Relaxed point defects in SiC (P63mc)

Each is one defect in a periodic cell, named by the atoms that it adds and removes. Nearby atoms may have rearranged, and its site needn't be the most stable one. Unless it was free, the lattice is the bulk crystal's, which may come from another functional.

One Si vacancy (C72Si71, net moment 1.5 μB), relaxed in r2SCAN:
143
Lattice="-9.237 0 0 4.6185 -7.9995 0 0 0 20.1367" pbc="T T T"
Si 4.618 -7.998 0.003
Si -3.08 -5.334 0.003
Si 0 -5.334 0.005
Si 3.08 -5.334 0.003
Si -4.618 -2.663 0.009
Si -1.54 -2.666 0.005
Si 1.54 -2.666 0.005
Si -6.155 -0.002 0.009
Si -3.082 -0.002 0.009
C -3.079 -5.333 1.892
C 0 -5.333 1.892
C 3.079 -5.333 1.892
C -4.618 -2.665 1.896
C -1.54 -2.666 1.892
C 1.54 -2.666 1.892
C -6.156 -0.001 1.896
C -3.081 -0.001 1.896
C 0 0 1.892
Si -4.618 -6.222 2.517
Si -1.54 -6.222 2.518
Si 1.54 -6.222 2.518
Si -6.158 -3.556 2.518
Si -3.079 -3.556 2.518
Si 0 -3.555 2.517
Si -7.698 -0.889 2.518
Si -4.618 -0.889 2.522
Si -1.539 -0.889 2.518
C -4.618 -6.222 4.404
C -1.54 -6.222 4.404
C 1.54 -6.222 4.404
C -6.158 -3.556 4.404
C -3.079 -3.556 4.404
C 0 -3.555 4.404
C -7.698 -0.889 4.404
C -4.618 -0.889 4.407
C -1.539 -0.889 4.404
Si -3.079 -7.111 5.035
Si 0 -7.11 5.034
Si 3.079 -7.111 5.035
Si -4.618 -4.444 5.035
Si -1.539 -4.444 5.035
Si 1.539 -4.444 5.035
Si -6.159 -1.778 5.034
Si -3.078 -1.778 5.034
Si 0 -1.778 5.035
C -3.079 -7.111 6.928
C 0 -7.11 6.926
C 3.079 -7.111 6.928
C -4.618 -4.444 6.928
C -1.539 -4.444 6.927
C 1.539 -4.444 6.927
C -6.159 -1.778 6.926
C -3.078 -1.778 6.926
C 0 -1.778 6.927
Si -4.618 -0.889 7.544
Si -4.618 -6.222 7.552
Si -1.539 -6.221 7.551
Si 1.539 -6.221 7.551
Si -6.159 -3.555 7.551
Si -3.078 -3.555 7.551
Si 0 -3.555 7.553
Si -7.698 -0.89 7.551
Si -1.539 -0.89 7.551
C -4.618 -6.222 9.439
C -1.539 -6.221 9.438
C 1.539 -6.221 9.438
C -6.159 -3.555 9.438
C -3.078 -3.555 9.438
C 0 -3.555 9.441
C -7.698 -0.89 9.438
C -4.618 -0.889 9.427
C -1.539 -0.89 9.438
Si -3.078 -5.333 10.064
Si 0 -5.333 10.068
Si 3.078 -5.333 10.064
Si -4.618 -2.664 10.057
Si -1.54 -2.666 10.068
Si 1.54 -2.666 10.068
Si -6.156 -0.001 10.057
Si -3.081 -0.001 10.057
Si 0 -0.001 10.064
C -4.618 -2.659 11.941
C -6.151 -0.004 11.941
C -3.086 -0.004 11.941
C -3.077 -5.332 11.951
C 0 -5.333 11.959
C 3.077 -5.332 11.951
C -1.539 -2.667 11.959
C 1.539 -2.667 11.959
C 0 -0.002 11.951
Si -3.087 -7.106 12.575
Si 0 -7.112 12.582
Si 3.087 -7.106 12.575
Si -4.618 -4.454 12.575
Si -1.541 -4.445 12.587
Si 1.541 -4.445 12.587
Si -6.157 -1.777 12.582
Si -3.08 -1.777 12.582
Si 0 -1.776 12.587
C -2.928 -7.198 14.408
C 2.928 -7.198 14.408
C -4.618 -4.27 14.408
C 0 -7.113 14.471
C -1.535 -4.441 14.475
C 1.535 -4.441 14.475
C -6.156 -1.777 14.471
C -3.081 -1.777 14.471
C 0 -1.783 14.475
Si -1.552 -6.204 15.122
Si 1.552 -6.204 15.122
Si -6.167 -3.575 15.122
Si -3.07 -3.575 15.122
Si 0 -3.555 15.112
Si -7.719 -0.887 15.122
Si -4.618 -0.889 15.109
Si -1.517 -0.887 15.122
C -1.536 -6.219 17.004
C 1.536 -6.219 17.004
C -6.162 -3.554 17.004
C -3.075 -3.554 17.004
C 0 -3.555 17.004
C -7.698 -0.893 17.004
C -4.618 -0.889 17.001
C -1.539 -0.893 17.004
C -4.618 -6.222 17.192
Si -3.07 -7.116 17.621
Si 0 -7.111 17.627
Si 3.07 -7.116 17.621
Si -4.618 -4.434 17.621
Si -1.539 -4.444 17.633
Si 1.539 -4.444 17.633
Si -6.158 -1.778 17.627
Si -3.079 -1.778 17.627
Si 0 -1.778 17.633
C -3.072 -7.115 19.522
C 0 -7.111 19.515
C 3.072 -7.115 19.522
C -4.618 -4.436 19.522
C -1.539 -4.444 19.516
C 1.539 -4.444 19.516
C -6.157 -1.777 19.515
C -3.08 -1.777 19.515
C 0 -1.778 19.516
